Relaxed point defects in Ba3In2Sb4 (Pnnm)

Each is one defect in a periodic cell, named by the atoms that it adds and removes. Nearby atoms may have rearranged, and its site needn't be the most stable one. Unless it was free, the lattice is the bulk crystal's, which may come from another functional.

One interstitial H atom (Ba24HIn16Sb32, charge +1), loosely relaxed in r2SCAN+rVV10:
73
Lattice="-7.6526 0 9.685 -7.6526 0 -9.685 0 -18.3236 0" pbc="T T T"
Ba -9.199 -12.821 -7.274
Ba -6.1 -5.383 -7.281
Sb -5.875 -7.912 -4.964
Ba -7.626 -18.3 -4.876
Sb -9.442 -15.303 -4.866
Ba -5.321 -14.662 -4.877
In -6.568 -10.726 -4.881
Sb -9.387 -10.38 -4.855
In -8.703 -7.577 -4.866
Ba -9.932 -3.629 -4.859
Sb -5.806 -2.973 -4.857
Sb -5.554 -17.075 -2.452
Sb -5.596 -12.157 -2.463
Ba -3.83 -9.149 -2.503
Sb -2.013 -6.127 -2.459
Ba -6.089 -5.49 -2.468
Sb -13.203 -17.082 -2.439
In -10.38 -16.736 -2.445
In -2.733 -16.735 -2.446
Ba -9.116 -12.829 -2.446
Sb -13.282 -12.152 -2.44
Ba -11.395 -9.175 -2.416
Sb -9.635 -6.146 -2.44
In -4.866 -1.551 -2.429
In -12.502 -1.548 -2.449
Sb -9.686 -1.212 -2.448
Sb -2.047 -1.217 -2.443
Ba -15.281 -18.308 -0.019
Ba -7.62 -18.3 -0.028
Sb -9.431 -15.302 -0.027
Sb -1.785 -15.3 -0.023
Ba -12.966 -14.665 -0.025
Ba -5.322 -14.659 -0.024
In -14.322 -10.858 -0.029
In -6.506 -10.727 -0.024
Sb -9.327 -10.394 -0.027
Sb -1.824 -10.393 -0.022
Sb -13.664 -7.994 -0.047
Sb -5.838 -7.914 -0.027
In -8.66 -7.579 -0.029
In -1.235 -7.572 -0.037
Ba -9.89 -3.629 -0.026
Ba -2.31 -3.623 -0.022
Sb -13.438 -2.969 -0.019
Sb -5.835 -3.004 -0.022
H -13.717 -7.995 1.75
Sb -13.198 -17.077 2.392
Sb -5.56 -17.077 2.401
In -10.375 -16.734 2.395
In -2.739 -16.735 2.396
Ba -9.108 -12.831 2.393
Sb -13.286 -12.153 2.387
Sb -5.588 -12.153 2.414
Ba -11.384 -9.187 2.371
Sb -9.649 -6.15 2.385
Sb -1.989 -6.127 2.401
Ba -6.105 -5.494 2.419
In -4.874 -1.555 2.39
In -12.496 -1.541 2.409
Sb -9.68 -1.21 2.397
Sb -2.053 -1.216 2.399
Ba -3.834 -9.134 2.453
Ba -7.624 -18.304 4.829
Sb -9.435 -15.304 4.816
Ba -5.327 -14.664 4.829
In -6.561 -10.722 4.83
Sb -9.38 -10.389 4.81
In -8.71 -7.579 4.813
Ba -9.923 -3.624 4.808
Sb -5.813 -2.985 4.818
Sb -5.886 -7.908 4.937
Ba -9.192 -12.823 7.229
Ba -6.122 -5.394 7.255

One interstitial H atom (Ba24HIn16Sb32, charge -1), relaxed in r2SCAN+rVV10:
73
Lattice="-7.6526 0 9.685 -7.6526 0 -9.685 0 -18.3236 0" pbc="T T T"
Ba -6.361 -5.488 -7.441
Ba -9.18 -12.819 -7.28
Sb -9.447 -15.319 -4.851
In -6.621 -10.729 -4.857
Sb -5.944 -7.92 -4.896
Sb -5.828 -3.026 -4.887
Ba -7.621 -0.01 -4.863
Ba -5.335 -14.669 -4.83
Sb -9.446 -10.423 -4.823
In -8.767 -7.609 -4.824
Ba -9.968 -3.668 -4.801
Sb -2.191 -6.191 -2.515
Sb -13.207 -17.063 -2.423
Sb -5.552 -17.121 -2.43
In -2.733 -16.782 -2.423
In -10.379 -16.749 -2.422
Ba -9.198 -12.822 -2.417
Sb -13.3 -12.192 -2.431
Sb -5.681 -12.197 -2.424
Ba -3.872 -9.211 -2.445
Ba -11.507 -9.146 -2.402
Sb -9.646 -6.165 -2.398
Ba -6.07 -5.526 -2.442
In -4.867 -1.617 -2.43
In -12.489 -1.534 -2.428
Sb -2.044 -1.265 -2.424
Sb -9.667 -1.218 -2.428
Ba -15.282 -18.319 0.001
Sb -9.421 -15.323 0.002
Sb -1.809 -15.332 0.001
Ba -12.973 -14.654 0.001
Ba -5.351 -14.687 0.002
In -14.297 -10.799 0.001
In -6.608 -10.752 0.001
Sb -9.427 -10.399 0.003
Sb -1.793 -10.383 0.001
Sb -13.622 -8.038 0
Sb -5.889 -7.956 0.002
In -8.705 -7.598 0
In -1.106 -7.447 0.001
H -0.093 -5.387 0.002
Ba -9.914 -3.655 0.001
Ba -2.144 -3.732 0.001
Sb -5.786 -3.048 0.001
Sb -13.367 -2.89 0
Ba -7.604 -0.026 0.002
Sb -13.209 -17.062 2.424
Sb -5.551 -17.12 2.432
In -2.732 -16.783 2.424
In -10.38 -16.748 2.424
Ba -9.197 -12.824 2.421
Sb -13.301 -12.19 2.434
Sb -5.682 -12.196 2.426
Ba -3.871 -9.21 2.449
Ba -11.507 -9.146 2.403
Sb -9.647 -6.167 2.398
Ba -6.072 -5.526 2.444
In -4.866 -1.615 2.431
In -12.488 -1.533 2.428
Sb -2.043 -1.265 2.425
Sb -9.667 -1.217 2.429
Sb -2.188 -6.192 2.516
Ba -5.336 -14.668 4.833
Sb -9.446 -10.424 4.828
In -8.77 -7.609 4.825
Ba -9.969 -3.667 4.801
Sb -9.445 -15.319 4.854
In -6.621 -10.73 4.86
Sb -5.947 -7.921 4.897
Sb -5.827 -3.025 4.886
Ba -7.62 -0.01 4.863
Ba -9.18 -12.82 7.283
Ba -6.361 -5.487 7.439

One interstitial H atom (Ba24HIn16Sb32, atomic moments summing to 0.4 μB), loosely relaxed in r2SCAN+rVV10:
73
Lattice="-7.6526 0 9.685 -7.6526 0 -9.685 0 -18.3236 0" pbc="T T T"
Ba -9.181 -12.795 -7.275
Ba -6.129 -5.448 -7.294
Ba -7.628 -18.305 -4.872
Sb -9.438 -15.299 -4.867
Ba -5.319 -14.649 -4.873
In -6.559 -10.73 -4.86
Sb -9.38 -10.373 -4.852
Sb -5.881 -7.913 -4.902
Sb -5.811 -2.986 -4.866
In -8.709 -7.561 -4.843
Ba -9.939 -3.644 -4.848
Sb -5.587 -12.158 -2.453
Ba -3.813 -9.15 -2.492
Sb -2.012 -6.133 -2.48
Ba -6.103 -5.5 -2.459
Sb -13.205 -17.073 -2.437
Sb -5.554 -17.075 -2.447
In -10.38 -16.734 -2.446
In -2.729 -16.739 -2.444
Ba -9.111 -12.805 -2.443
Sb -13.274 -12.153 -2.45
Ba -11.406 -9.174 -2.411
Sb -9.648 -6.146 -2.42
In -4.868 -1.556 -2.434
In -12.508 -1.547 -2.443
Sb -9.687 -1.214 -2.443
Sb -2.045 -1.225 -2.446
Sb -13.652 -7.991 -0.109
Ba -15.281 -18.312 -0.021
Ba -7.623 -18.297 -0.023
Sb -9.436 -15.295 -0.025
Sb -1.781 -15.297 -0.023
Ba -12.967 -14.647 -0.02
Ba -5.313 -14.647 -0.025
In -14.281 -10.854 -0.036
In -6.512 -10.735 -0.02
Sb -9.332 -10.387 -0.018
Sb -1.785 -10.377 -0.016
Sb -5.851 -7.917 -0.026
In -8.673 -7.572 -0.02
In -1.211 -7.538 -0.047
Ba -9.901 -3.639 -0.02
Ba -2.308 -3.648 -0.023
Sb -13.443 -2.979 -0.017
Sb -5.834 -3.001 -0.02
H -13.758 -8.029 1.709
Sb -13.206 -17.073 2.395
Sb -5.556 -17.074 2.402
In -10.38 -16.734 2.396
In -2.731 -16.74 2.396
Ba -9.103 -12.808 2.395
Sb -5.577 -12.158 2.407
Sb -13.282 -12.145 2.405
Ba -11.428 -9.174 2.369
Ba -3.818 -9.134 2.444
Sb -9.661 -6.149 2.377
Sb -1.995 -6.132 2.422
Ba -6.107 -5.509 2.417
In -4.872 -1.556 2.395
In -12.504 -1.544 2.407
Sb -9.685 -1.211 2.399
Sb -2.05 -1.227 2.398
Ba -7.624 -18.302 4.828
Sb -9.437 -15.299 4.818
Ba -5.32 -14.651 4.827
In -6.55 -10.727 4.819
Sb -9.373 -10.376 4.797
In -8.705 -7.565 4.792
Ba -9.931 -3.641 4.803
Sb -5.817 -2.986 4.822
Sb -5.879 -7.911 4.9
Ba -9.175 -12.795 7.23
Ba -6.133 -5.43 7.249
